Relaxed structures: Im-3m K(110) on Ia-3 Y2O3(110)

4 cells of K(110) on 1 of Y2O3(110), with [1-11] along [1-1-1]; the film is strained by −0.2% and −0.2% in the plane and +0.2% along its normal. The learned potential PET-MAD placed the film on the substrate, for up to three pairs of terminations. DFT then relaxed up to 6 Å on each side of the interface, with the rest of the substrate held and the rest of the film rigid, and the same atoms of each slab alone.

The interface (K16O60Y40), relaxed in r2SCAN+rVV10:
116
Lattice="9.167 0 0 -3.0557 8.6428 0 0 0 44.8" pbc="T T F"
O 3.828 2.338 7.124
O 0.858 4.26 7.06
Y 4.315 0.217 7.249
O 6.652 5.924 7.279
O 2.449 6.985 7.321
Y 1.542 2.227 7.429
Y 4.61 6.529 7.456
O -0.659 1.963 7.631
Y -1.24 4.171 7.603
O 2.268 0.02 7.668
Y 1.724 5.346 8.77
O 4.039 5.229 9.047
O 5.252 7.834 9.005
O 5.252 0.819 9.069
Y -1.715 7.266 9.08
Y 4.409 2.998 9.159
O 2.087 3.108 9.346
O 6.603 3.384 9.301
O -0.465 5.402 9.303
Y 7.477 1.26 9.407
O -0.732 8.544 10.716
O 2.057 6.441 10.791
Y 4.379 6.633 10.837
O -0.462 2.312 10.983
Y 4.58 0.002 11.069
Y -1.515 4.332 11.055
O 6.586 6.342 11.118
Y 1.736 2.026 11.286
O 4.054 2.213 11.287
O 6.852 0.077 11.379
Y -1.329 7.422 12.676
O 6.584 3.242 12.756
O -0.473 5.26 12.837
O 4.05 5.587 12.764
Y 7.838 1.361 12.919
Y 1.726 5.683 12.919
O 2.061 3.468 13.002
O 0.862 0.806 13.083
O 0.861 7.841 13.075
Y 4.385 3.381 13.163
Y 7.441 4.462 14.547
O 3.917 8.638 14.472
O -2.329 6.713 14.553
O 3.783 1.839 14.709
Y 1.528 2.161 14.791
Y 4.583 6.482 14.791
O -0.727 2.482 14.872
O 2.329 6.251 15.029
Y 1.726 8.502 15.034
O 5.25 4.326 15.11
Y 7.838 0.94 16.419
O 2.194 3.515 16.498
O -0.862 5.123 16.507
O 0.994 0.853 16.579
Y 4.385 2.96 16.662
Y -1.726 7.282 16.662
O 0.473 7.704 16.744
O 5.638 1.08 16.826
O 5.117 7.377 16.817
Y 1.329 5.542 16.905
O 5.385 4.231 18.214
O 8.173 2.119 18.295
Y 1.329 2.301 18.29
Y 4.583 0 18.533
Y -1.528 4.321 18.533
O 2.583 6.624 18.452
O 3.529 2.018 18.614
Y 4.782 6.342 18.776
O -2.061 6.524 18.771
O 0.727 4.412 18.852
O 1 1.253 20.248
Y 4.79 3.105 20.162
O 0.468 7.562 20.241
O 5.643 0.932 20.328
Y 7.839 1.36 20.396
Y 1.732 5.681 20.393
O 5.116 7.789 20.474
O 6.984 3.534 20.572
O 3.909 5.123 20.558
Y -1.74 7.704 20.612
Y 4.402 0.118 22.048
O 3.785 2.362 22.019
O 0.882 4.291 21.969
O 6.824 6.181 22.197
Y 1.529 2.145 22.307
Y 4.545 6.473 22.332
O 2.306 6.783 22.348
O 8.443 1.915 22.509
Y -1.347 4.189 22.574
O -0.853 8.633 22.619
Y 1.719 5.159 23.828
O 3.976 5.098 23.945
O 5.225 0.787 24.032
Y -1.747 7.307 24.004
O 5.279 7.843 23.982
Y 4.382 2.967 24.061
O 6.591 3.292 24.141
Y 7.332 1.151 24.22
O -0.427 5.585 24.245
O 2.093 3.015 24.278
K 4.548 6.362 26.208
K -1.487 4.355 26.365
K 1.344 8.414 26.429
K 1.511 2.265 26.686
K 4.595 3.103 29.855
K -1.651 7.454 29.869
K 2.982 7.354 30.287
K -0.091 3.15 30.451
K 3.035 0.901 33.817
K 7.618 0.901 33.817
K 1.507 5.222 33.817
K 6.091 5.222 33.817
K -0.02 3.06 37.567
K 4.564 3.06 37.567
K -1.547 7.382 37.567
K 3.036 7.382 37.567

The strained slab of Im-3m K(110) alone (K16), relaxed in r2SCAN+rVV10:
16
Lattice="9.167 0 0 -3.0557 8.6428 0 0 0 25.6" pbc="T T F"
K 3.307 0.691 7.197
K 7.895 0.731 7.196
K 1.839 5.018 7.22
K 6.419 5.067 7.189
K -0.025 3.065 10.949
K 4.579 3.056 10.937
K -1.539 7.374 10.93
K 3.049 7.391 10.946
K 3.069 0.868 14.661
K 7.652 0.868 14.661
K 1.541 5.19 14.661
K 6.125 5.19 14.661
K 0.014 3.028 18.411
K 4.598 3.028 18.411
K -1.513 7.349 18.411
K 3.07 7.349 18.411

The interface (K16O60Y40), relaxed in r2SCAN+rVV10:
116
Lattice="9.167 0 0 -3.0557 8.6428 0 0 0 44.8" pbc="T T F"
O 5.155 0.825 7.151
Y 1.737 5.123 7.198
O 3.927 5.138 7.238
O 5.423 8.007 7.164
Y 4.38 2.929 7.399
O -0.431 5.522 7.361
Y -1.753 7.263 7.412
O 2.05 3.072 7.485
O 6.492 3.27 7.547
Y 7.308 1.183 7.572
Y 4.395 6.605 8.777
O -0.757 8.548 8.777
O 2.039 6.404 8.907
Y -1.496 4.283 9.027
O -0.489 2.272 9.061
Y 1.501 8.625 9.094
O 6.604 6.33 9.183
O 6.793 0.095 9.43
Y 1.686 2.013 9.38
O 4.019 2.173 9.423
O 6.594 3.25 10.841
O 4.067 5.609 10.82
Y -1.328 7.403 10.793
O -0.473 5.261 10.925
Y 7.82 1.367 11.004
Y 1.728 5.679 11.023
O 2.052 3.471 11.09
O 0.85 0.788 11.179
Y 4.398 3.394 11.244
O 0.835 7.836 11.166
Y 7.441 4.462 12.63
O -2.329 6.713 12.635
O 3.917 8.638 12.554
O 3.783 1.839 12.792
Y 1.528 2.161 12.873
Y 4.583 6.482 12.873
O -0.727 2.482 12.954
O 2.329 6.251 13.111
Y 1.726 8.502 13.116
O 5.25 4.326 13.192
Y 7.838 0.94 14.501
O 2.194 3.515 14.58
O -0.862 5.123 14.589
O 0.994 0.853 14.662
Y 4.385 2.96 14.744
Y -1.726 7.282 14.744
O 0.473 7.704 14.827
O 5.638 1.08 14.908
O 5.117 7.377 14.9
Y 1.329 5.542 14.987
O 5.385 4.231 16.296
O 8.173 2.119 16.378
Y 1.329 2.301 16.372
O 2.583 6.624 16.534
Y 4.583 0 16.615
Y -1.528 4.321 16.615
O 3.529 2.018 16.697
O 0.727 4.412 16.935
Y 4.782 6.342 16.859
O -2.061 6.524 16.853
Y 4.782 3.101 18.243
O 0.994 1.265 18.331
O 0.473 7.563 18.323
O 5.638 0.939 18.404
Y 7.838 1.361 18.487
Y 1.726 5.683 18.487
O 6.973 3.52 18.642
O 5.117 7.789 18.569
O 3.917 5.128 18.651
Y -1.726 7.703 18.73
O 0.849 4.327 20.038
Y 4.377 0.148 20.109
O 3.782 2.397 20.115
Y 1.526 2.161 20.346
O 6.842 6.166 20.29
Y 4.588 6.485 20.344
O 2.329 6.817 20.43
O 8.438 1.925 20.596
Y -1.322 4.18 20.575
O 2.188 0.002 20.701
Y 1.741 5.299 22.006
O 5.245 0.822 22.062
O 4.031 5.191 22.109
O 5.237 7.826 22.088
Y 4.395 2.991 22.24
O 6.62 3.382 22.336
Y -1.742 7.285 22.314
O 2.073 3.072 22.356
O -0.477 5.397 22.405
Y 7.471 1.22 22.546
O 2.061 6.504 23.824
Y 4.344 6.673 23.788
O -0.793 8.598 23.851
Y 4.594 0.028 23.994
O -0.416 2.334 23.993
Y -1.475 4.323 23.973
O 6.458 6.117 24.084
Y 1.768 2.017 24.205
O 4.007 2.208 24.28
O 6.779 0.064 24.367
K -1.83 7.283 26.231
K 7.818 1.312 26.366
K 1.753 5.828 26.481
K 4.457 2.963 26.728
K -0.603 4.668 29.816
K 1.374 0.706 30.004
K 5.739 0.435 30.143
K 4.214 5.091 30.239
K 2.694 2.73 33.735
K 7.277 2.73 33.735
K 1.166 7.051 33.735
K 5.75 7.051 33.735
K 1.167 0.568 37.485
K 5.751 0.568 37.485
K -0.361 4.889 37.485
K 4.223 4.889 37.485
